Relaxed surfaces of TaC2Ti2In2 (R-3m)

Miller indices refer to the conventional cell with roughly a = 3.1 Å, c = 35.8 Å. A slab's termination, or an adsorbate's site, needn't be the most stable one. Unless it was free, the lattice is the bulk crystal's, which may come from another functional.

A (0001) slab (2 C, 2 In, 1 Ta and 2 Ti atoms), relaxed in r2SCAN with the first 4 atoms held:
7
Lattice="3.1837 0 0 -1.5919 2.7572 0 0 0 24.3511" pbc="T T F"
In 0 0 6.172
Ti 0 1.838 8.578
C 1.592 0.919 9.608
Ta 0 0 10.926
C 0 1.838 12.232
Ti 1.592 0.919 13.269
In 0 0 15.675

A (0001) slab with H added as an adsorbate (8 C, 1 H, 8 In, 4 Ta and 8 Ti atoms), relaxed in r2SCAN with the first 16 atoms held:
29
Lattice="6.3674 0 0 -3.1837 5.5144 0 0 0 24.3511" pbc="T T F"
In 0 0 6.172
In 3.184 0 6.172
In -1.592 2.757 6.172
In 1.592 2.757 6.172
Ti 0 1.838 8.578
Ti 3.184 1.838 8.578
Ti -1.592 4.595 8.578
Ti 1.592 4.595 8.578
C 1.592 0.919 9.608
C 4.776 0.919 9.608
C 0 3.676 9.608
C 3.184 3.676 9.608
Ta 0 0 10.926
Ta 3.184 0 10.926
Ta -1.592 2.757 10.926
Ta 1.592 2.757 10.926
C 0 1.839 12.229
C 3.184 1.838 12.238
C -1.591 4.595 12.229
C 1.591 4.595 12.229
Ti 1.582 0.913 13.268
Ti 4.785 0.913 13.268
Ti 0 3.676 13.267
Ti 3.184 3.688 13.268
In 3.184 0.049 15.608
In 1.634 2.733 15.608
In 4.733 2.733 15.608
In 0 0 15.732
H 0 0 17.463

A (0001) slab with H added as an adsorbate (8 C, 1 H, 8 In, 4 Ta and 8 Ti atoms), relaxed in r2SCAN with the first 16 atoms held:
29
Lattice="6.3674 0 0 -3.1837 5.5144 0 0 0 24.3511" pbc="T T F"
In 0 0 6.172
In 3.184 0 6.172
In -1.592 2.757 6.172
In 1.592 2.757 6.172
Ti 0 1.838 8.578
Ti 3.184 1.838 8.578
Ti -1.592 4.595 8.578
Ti 1.592 4.595 8.578
C 1.592 0.919 9.608
C 4.776 0.919 9.608
C 0 3.676 9.608
C 3.184 3.676 9.608
Ta 0 0 10.926
Ta 3.184 0 10.926
Ta -1.592 2.757 10.926
Ta 1.592 2.757 10.926
C 0.007 1.842 12.225
C 3.185 1.831 12.237
C -1.599 4.591 12.231
C 1.586 4.6 12.237
Ti 4.8 0.933 13.245
Ti 1.595 0.904 13.271
Ti -0.011 3.686 13.271
Ti 3.166 3.666 13.265
In 3.36 0.102 15.627
In 1.541 2.728 15.65
In -1.568 2.844 15.697
In -3.097 5.492 15.697
H -2.148 4.274 16.98

A (0001) slab (8 C, 8 In, 4 Ta and 8 Ti atoms), relaxed in r2SCAN with the first 16 atoms held:
28
Lattice="6.3674 0 0 -3.1837 5.5144 0 0 0 24.3511" pbc="T T F"
In 0 0 6.172
In 3.184 0 6.172
In -1.592 2.757 6.172
In 1.592 2.757 6.172
Ti 0 1.838 8.578
Ti 3.184 1.838 8.578
Ti -1.592 4.595 8.578
Ti 1.592 4.595 8.578
C 1.592 0.919 9.608
C 4.776 0.919 9.608
C 0 3.676 9.608
C 3.184 3.676 9.608
Ta 0 0 10.926
Ta 3.184 0 10.926
Ta -1.592 2.757 10.926
Ta 1.592 2.757 10.926
C 0 1.838 12.228
C 3.184 1.838 12.229
C -1.592 4.595 12.228
C 1.592 4.595 12.228
Ti 1.592 0.919 13.264
Ti 4.776 0.919 13.264
Ti 0 3.676 13.264
Ti 3.184 3.676 13.264
In 0 0 15.666
In 3.184 0 15.667
In -1.592 2.757 15.667
In 1.592 2.757 15.667
